Relaxed crystal structures

BaCaO2 (Pnma), relaxed in r2SCAN:
{"group": "Pnma", "cell": {"a": 6.256, "b": 3.713, "c": 12.127}, "sites": [["Ba", "4c", 0.0896, 0.25, 0.1421], ["Ca", "4c", 0.413, 0.25, 0.8926], ["O", "4c", 0.1561, 0.25, 0.752], ["O", "4c", 0.2158, 0.25, 0.4817]]}

RaCaO2 (Pnma), relaxed in r2SCAN:
{"group": "Pnma", "cell": {"a": 6.36, "b": 3.828, "c": 12.224}, "sites": [["Ra", "4c", 0.0888, 0.25, 0.1418], ["Ca", "4c", 0.4175, 0.25, 0.8929], ["O", "4c", 0.1585, 0.25, 0.7514], ["O", "4c", 0.2037, 0.25, 0.4765]]}

SrCaO2 (Pnma), relaxed in r2SCAN:
{"group": "Pnma", "cell": {"a": 6.075, "b": 3.508, "c": 11.855}, "sites": [["Sr", "4c", 0.0908, 0.25, 0.1409], ["Ca", "4c", 0.404, 0.25, 0.8924], ["O", "4c", 0.1455, 0.25, 0.7548], ["O", "4c", 0.2373, 0.25, 0.4924]]}
